Relaxed structures from a DFT study of these cases:
- the reaction In* + CH3OH(g) → In(OCH3)* + H* (on O) at a top In atom (originally bonded to 5 O) on bare bixbyite In2O3(111)
- a top In atom (originally bonded to 5 O) carrying 1 OCH3 (the surface has 1 H on its O atoms) on bare bixbyite In2O3(111)

They can include metastable forms and reference structures, such as a clean host or a free molecule. Learned potentials proposed many of the starting structures, and made any amorphous part.

A slab (CH4In48O73), relaxed in r2SCAN+rVV10 with the first 40 atoms held:
126
Lattice="14.3236 0 0 -7.1618 12.4046 0 0 0 27.5" pbc="T T F"
O -0.072 6.263 6
O 1.769 9.211 6
O -1.705 9.331 6
O 3.417 6.011 6.369
O -3.668 6.436 6.37
O 0.243 12.359 6.369
O 10.505 0.03 6.508
O 8.788 2.981 6.468
O 1.933 3.287 6.508
O 5.347 3.3 6.468
O 7.343 6.12 6.468
O 9.039 9.083 6.508
In -0.003 8.268 6.784
In 6.966 1.944 6.857
In 9.152 5.06 6.857
In 5.36 5.396 6.857
In -1.804 5.543 6.966
In 3.259 8.071 6.965
In -1.463 11.191 6.966
In 10.611 2.016 7.104
In 3.6 2.203 7.105
In 1.517 5.307 7.093
In 7.267 8.181 7.105
In -3.327 8.433 7.094
In 1.802 11.065 7.093
In 0.326 2.225 7.333
In -5.4 11.005 7.333
In 5.066 11.575 7.333
O 1.904 0.682 7.372
O 12.775 1.308 7.37
O 6.798 10.41 7.373
O 5.116 0.781 7.595
O 11.085 4.04 7.595
O 5.277 7.579 7.595
O -0.346 4.232 7.854
O 3.665 9.989 7.854
O -3.326 10.585 7.854
O 1.596 7.308 8.069
O -1.633 7.364 8.07
O 0.03 10.133 8.069
O 7.2 2.209 8.969
O 5.441 5.04 8.971
O 8.804 5.143 8.953
O 10.515 1.814 9.23
O 3.483 2.386 9.244
O 7.489 8.211 9.228
O 1.935 4.857 9.388
O -3.912 8.294 9.356
O 1.976 11.644 9.362
O 0.307 1.992 9.467
O -5.596 11.142 9.468
O 5.278 11.681 9.465
In 2.044 0.83 9.818
In 5.347 1.306 9.778
In 12.578 1.363 9.824
In 10.521 3.989 9.751
In 5.595 7.116 9.761
In 6.845 10.216 9.822
In -0.01 4.143 9.968
In 7.146 4.134 9.999
In -3.582 10.328 9.959
In 3.576 10.335 9.972
In 1.741 6.906 10.119
In -2.049 7.444 10.116
In 0.307 10.458 10.114
In 8.715 1.145 10.188
In 3.794 4.269 10.245
In 8.973 6.975 10.168
O -0.312 6.289 10.483
O 1.87 8.993 10.485
O -1.57 9.534 10.479
O -1.941 3.405 10.572
O 5.175 9.022 10.576
O -3.258 12.368 10.581
O 6.825 0.064 10.706
O 10.849 5.887 10.708
O 3.789 6.443 10.734
O 8.867 3.22 10.985
O 7.124 6.085 10.959
O 5.504 3.119 11.075
O 1.65 0.938 11.873
O 12.723 0.97 11.873
O 7.117 10.56 11.865
O 0.318 4.056 12.086
O -3.848 10.051 12.076
O 3.495 10.688 12.084
O 9.055 0.68 12.326
O 9.202 7.499 12.337
O 3.242 4.184 12.42
In -0.339 6.057 12.62
O 1.538 6.964 12.589
O -1.914 7.591 12.579
In 2.086 9.112 12.619
In -1.756 9.667 12.612
O 0.356 10.274 12.582
In 7.053 0.099 12.834
In -1.543 2.972 12.847
In 10.714 6.069 12.837
In -3.879 12.147 12.787
In 3.681 6.269 12.87
In 5.344 9.617 12.859
In 11.056 0.2 12.973
In 1.749 2.761 12.977
In 8.598 9.483 12.971
In 8.966 2.876 13.087
In 7.382 6.379 13.061
In 14.309 0.009 13.153
In 5.24 3.34 13.24
O -1.944 4.989 13.441
O 5.556 5.451 13.369
O -1.902 11.598 13.409
O 7.015 2.136 13.47
O 8.972 4.98 13.465
O 3.795 8.265 13.457
O 3.563 1.695 13.635
O 10.9 2.259 13.581
O 6.916 8.355 13.59
O 0.051 2.013 13.942
O -5.482 11.336 13.932
O 5.383 11.475 13.944
H 3.836 1.89 14.572
O 4.594 3.273 15.22
H 5.866 4.653 16.115
H 6.339 2.952 16.317
C 5.479 3.633 16.252
H 4.954 3.603 17.213

A slab (CH4In48O73), relaxed in r2SCAN+rVV10 with the first 40 atoms held:
126
Lattice="14.3236 0 0 -7.1618 12.4046 0 0 0 27.5" pbc="T T F"
O -0.072 6.263 6
O 1.769 9.211 6
O -1.705 9.331 6
O 3.417 6.011 6.369
O -3.668 6.436 6.37
O 0.243 12.359 6.369
O 10.505 0.03 6.508
O 8.788 2.981 6.468
O 1.933 3.287 6.508
O 5.347 3.3 6.468
O 7.343 6.12 6.468
O 9.039 9.083 6.508
In -0.003 8.268 6.784
In 6.966 1.944 6.857
In 9.152 5.06 6.857
In 5.36 5.396 6.857
In -1.804 5.543 6.966
In 3.259 8.071 6.965
In -1.463 11.191 6.966
In 10.611 2.016 7.104
In 3.6 2.203 7.105
In 1.517 5.307 7.093
In 7.267 8.181 7.105
In -3.327 8.433 7.094
In 1.802 11.065 7.093
In 0.326 2.225 7.333
In -5.4 11.005 7.333
In 5.066 11.575 7.333
O 1.904 0.682 7.372
O 12.775 1.308 7.37
O 6.798 10.41 7.373
O 5.116 0.781 7.595
O 11.085 4.04 7.595
O 5.277 7.579 7.595
O -0.346 4.232 7.854
O 3.665 9.989 7.854
O -3.326 10.585 7.854
O 1.596 7.308 8.069
O -1.633 7.364 8.07
O 0.03 10.133 8.069
O 7.201 2.208 8.968
O 5.441 5.042 8.97
O 8.804 5.143 8.953
O 10.515 1.813 9.231
O 3.483 2.387 9.244
O 7.489 8.211 9.228
O 1.935 4.857 9.388
O -3.913 8.294 9.357
O 1.976 11.644 9.363
O 0.307 1.992 9.467
O -5.596 11.142 9.468
O 5.278 11.681 9.465
In 2.045 0.83 9.818
In 5.347 1.307 9.778
In 12.579 1.362 9.824
In 10.521 3.989 9.751
In 5.595 7.116 9.761
In 6.845 10.216 9.822
In -0.01 4.143 9.968
In 7.148 4.135 9.998
In -3.582 10.329 9.96
In 3.576 10.335 9.972
In 1.74 6.906 10.117
In -2.05 7.443 10.116
In 0.306 10.458 10.114
In 8.715 1.145 10.189
In 3.795 4.27 10.245
In 8.973 6.976 10.169
O -0.313 6.289 10.483
O 1.87 8.993 10.485
O -1.57 9.533 10.479
O -1.941 3.405 10.572
O 5.175 9.023 10.577
O -3.258 12.369 10.582
O 6.825 0.063 10.705
O 10.849 5.887 10.708
O 3.788 6.445 10.732
O 8.868 3.219 10.985
O 7.124 6.085 10.96
O 5.506 3.123 11.071
O 1.649 0.935 11.874
O 12.722 0.97 11.874
O 7.116 10.56 11.865
O 0.319 4.056 12.085
O -3.849 10.052 12.078
O 3.494 10.688 12.084
O 9.053 0.68 12.33
O 9.202 7.499 12.338
O 3.245 4.187 12.419
In -0.34 6.056 12.62
O 1.535 6.965 12.591
O -1.915 7.589 12.58
In 2.085 9.113 12.62
In -1.757 9.665 12.613
O 0.355 10.273 12.581
In 7.05 0.096 12.833
In -1.543 2.971 12.847
In 10.714 6.068 12.837
In -3.878 12.149 12.794
In 3.673 6.271 12.867
In 5.343 9.617 12.858
In 11.055 0.2 12.974
In 1.751 2.76 12.97
In 8.598 9.483 12.972
In 8.965 2.875 13.088
In 7.382 6.379 13.062
In 14.309 0.009 13.154
In 5.26 3.345 13.241
O -1.944 4.987 13.441
O 5.552 5.452 13.369
O -1.901 11.595 13.41
O 7.008 2.136 13.454
O 8.971 4.979 13.462
O 3.793 8.265 13.459
O 3.569 1.698 13.633
O 10.9 2.259 13.58
O 6.914 8.353 13.589
O 0.053 2.014 13.941
O -5.484 11.335 13.935
O 5.382 11.474 13.945
H 3.865 1.946 14.56
H 2.824 4.204 15.247
O 4.679 3.217 15.26
H 4.234 5.203 15.689
C 3.815 4.187 15.763
H 3.597 3.996 16.82

A slab (CH4In48O73), relaxed in r2SCAN+rVV10 with the first 40 atoms held:
126
Lattice="14.3236 0 0 -7.1618 12.4046 0 0 0 27.5" pbc="T T F"
O -0.072 6.263 6
O 1.769 9.211 6
O -1.705 9.331 6
O 3.417 6.011 6.369
O -3.668 6.436 6.37
O 0.243 12.359 6.369
O 10.505 0.03 6.508
O 8.788 2.981 6.468
O 1.933 3.287 6.508
O 5.347 3.3 6.468
O 7.343 6.12 6.468
O 9.039 9.083 6.508
In -0.003 8.268 6.784
In 6.966 1.944 6.857
In 9.152 5.06 6.857
In 5.36 5.396 6.857
In -1.804 5.543 6.966
In 3.259 8.071 6.965
In -1.463 11.191 6.966
In 10.611 2.016 7.104
In 3.6 2.203 7.105
In 1.517 5.307 7.093
In 7.267 8.181 7.105
In -3.327 8.433 7.094
In 1.802 11.065 7.093
In 0.326 2.225 7.333
In -5.4 11.005 7.333
In 5.066 11.575 7.333
O 1.904 0.682 7.372
O 12.775 1.308 7.37
O 6.798 10.41 7.373
O 5.116 0.781 7.595
O 11.085 4.04 7.595
O 5.277 7.579 7.595
O -0.346 4.232 7.854
O 3.665 9.989 7.854
O -3.326 10.585 7.854
O 1.596 7.308 8.069
O -1.633 7.364 8.07
O 0.03 10.133 8.069
O 7.2 2.21 8.97
O 5.448 5.046 8.977
O 8.799 5.144 8.959
O 10.514 1.817 9.233
O 3.482 2.393 9.244
O 7.488 8.2 9.231
O 1.94 4.862 9.387
O -3.91 8.296 9.358
O 1.976 11.644 9.361
O 0.304 1.992 9.459
O -5.598 11.132 9.463
O 5.279 11.681 9.464
In 2.039 0.825 9.822
In 5.344 1.301 9.774
In 12.581 1.362 9.828
In 10.526 3.985 9.754
In 5.597 7.12 9.759
In 6.846 10.217 9.824
In 0.003 4.131 9.975
In 7.148 4.132 10.008
In -3.581 10.335 9.964
In 3.579 10.338 9.971
In 1.734 6.91 10.111
In -2.046 7.444 10.116
In 0.305 10.457 10.113
In 8.714 1.143 10.189
In 3.797 4.272 10.246
In 8.978 6.975 10.163
O -0.312 6.279 10.482
O 1.873 8.994 10.481
O -1.569 9.531 10.481
O -1.934 3.407 10.579
O 5.177 9.023 10.576
O -3.26 12.373 10.567
O 6.827 0.062 10.707
O 10.851 5.883 10.703
O 3.791 6.454 10.73
O 8.865 3.22 10.993
O 7.11 6.083 10.993
O 5.51 3.116 11.076
O 1.576 0.895 11.85
O 12.706 0.966 11.874
O 7.112 10.551 11.867
O 0.357 4.04 12.095
O -3.844 10.082 12.082
O 3.498 10.689 12.083
O 9.056 0.678 12.326
O 9.237 7.516 12.326
O 3.276 4.229 12.424
In -0.332 6.036 12.616
O 1.52 6.983 12.589
O -1.908 7.582 12.576
In 2.09 9.126 12.615
In -1.767 9.663 12.615
O 0.357 10.266 12.575
In 7.066 0.063 12.839
In 10.737 6.065 12.831
In 3.613 6.285 12.848
In -3.868 12.201 12.822
In -1.531 2.959 12.854
In 5.353 9.615 12.86
In 11.053 0.202 12.98
In 1.784 2.708 12.991
In 8.619 9.514 12.975
In 8.953 2.868 13.09
In 7.461 6.426 13.06
In 14.306 0.006 13.156
In 5.111 3.069 13.218
O -1.933 4.977 13.442
O -1.886 11.581 13.425
O 7.005 2.096 13.489
O 8.986 4.985 13.47
O 5.573 5.587 13.471
O 3.795 8.264 13.453
O 3.571 1.723 13.556
O 10.891 2.264 13.585
O 6.947 8.373 13.605
O 0.043 2.006 13.949
O -5.48 11.35 13.948
O 5.377 11.468 13.949
H 5.438 5.136 14.398
O 4.906 3.973 15.104
H 4.783 2.312 16.334
H 6.372 3.105 16.313
C 5.29 3.282 16.274
H 5.007 3.87 17.153

A slab (CH4In48O73), relaxed in r2SCAN+rVV10 with the first 40 atoms held:
126
Lattice="14.3236 0 0 -7.1618 12.4046 0 0 0 27.5" pbc="T T F"
O -0.072 6.263 6
O 1.769 9.211 6
O -1.705 9.331 6
O 3.417 6.011 6.369
O -3.668 6.436 6.37
O 0.243 12.359 6.369
O 10.505 0.03 6.508
O 8.788 2.981 6.468
O 1.933 3.287 6.508
O 5.347 3.3 6.468
O 7.343 6.12 6.468
O 9.039 9.083 6.508
In -0.003 8.268 6.784
In 6.966 1.944 6.857
In 9.152 5.06 6.857
In 5.36 5.396 6.857
In -1.804 5.543 6.966
In 3.259 8.071 6.965
In -1.463 11.191 6.966
In 10.611 2.016 7.104
In 3.6 2.203 7.105
In 1.517 5.307 7.093
In 7.267 8.181 7.105
In -3.327 8.433 7.094
In 1.802 11.065 7.093
In 0.326 2.225 7.333
In -5.4 11.005 7.333
In 5.066 11.575 7.333
O 1.904 0.682 7.372
O 12.775 1.308 7.37
O 6.798 10.41 7.373
O 5.116 0.781 7.595
O 11.085 4.04 7.595
O 5.277 7.579 7.595
O -0.346 4.232 7.854
O 3.665 9.989 7.854
O -3.326 10.585 7.854
O 1.596 7.308 8.069
O -1.633 7.364 8.07
O 0.03 10.133 8.069
O 7.254 2.185 8.94
O 5.471 5.054 8.952
O 8.809 5.147 8.954
O 10.52 1.811 9.225
O 3.48 2.368 9.225
O 7.48 8.205 9.242
O 1.928 4.869 9.327
O -3.919 8.306 9.392
O 1.985 11.645 9.365
O 0.312 1.979 9.476
O -5.592 11.157 9.48
O 5.29 11.68 9.471
In 5.374 1.292 9.735
In 10.535 3.985 9.75
In 12.576 1.372 9.798
In 5.567 7.121 9.792
In 6.859 10.223 9.829
In 2.045 0.853 9.877
In 0.013 4.136 9.975
In 7.174 4.123 9.968
In -3.591 10.343 9.977
In 3.582 10.339 9.976
In 3.808 4.286 10.131
In 1.75 6.904 10.127
In -2.049 7.437 10.122
In 0.308 10.449 10.116
In 8.725 1.139 10.185
In 8.962 6.962 10.174
O -0.328 6.269 10.475
O 1.886 9.013 10.46
O -1.594 9.547 10.497
O -1.934 3.4 10.567
O 5.205 9.052 10.607
O -3.235 12.385 10.581
O 6.834 0.052 10.711
O 10.843 5.878 10.707
O 3.786 6.446 10.761
O 5.59 3.067 10.959
O 8.885 3.212 10.986
O 7.101 6.064 10.982
O 12.693 0.97 11.849
O 7.179 10.569 11.902
O 1.665 0.888 11.964
O 0.32 4.019 12.086
O 3.302 4.071 12.135
O 3.501 10.671 12.11
O -3.892 10.173 12.153
O 9.059 0.678 12.338
O 9.2 7.46 12.326
O 1.487 6.999 12.477
In -0.325 6.018 12.623
O -1.934 7.588 12.582
In 2.103 9.072 12.6
In -1.764 9.661 12.625
O 0.363 10.255 12.58
In 7.078 0.07 12.837
In -1.523 2.973 12.841
In 10.709 6.044 12.834
In -3.741 12.344 12.781
In 8.608 9.404 12.898
In 5.325 9.562 12.868
In 11.057 0.188 12.983
In 5.166 3.189 13.047
In 3.503 6.07 12.995
In 14.276 0.069 13.051
In 8.957 2.862 13.085
In 7.291 6.277 13.084
In 1.831 2.907 13.195
O 3.793 8.161 13.429
O 6.985 2.12 13.478
O -1.949 4.982 13.453
O 8.953 4.963 13.476
O 5.495 5.248 13.483
O -1.872 11.583 13.45
O 10.905 2.25 13.581
O 6.926 8.305 13.581
O 3.683 1.833 13.676
O 5.425 11.456 13.921
O 0.05 1.997 13.961
O -5.483 11.311 14.073
O 2.247 4.813 14.35
H -5.5 11.361 15.035
C 1.942 5.08 15.706
H 1.772 6.152 15.865
H 1.034 4.546 16.007
H 2.756 4.769 16.372
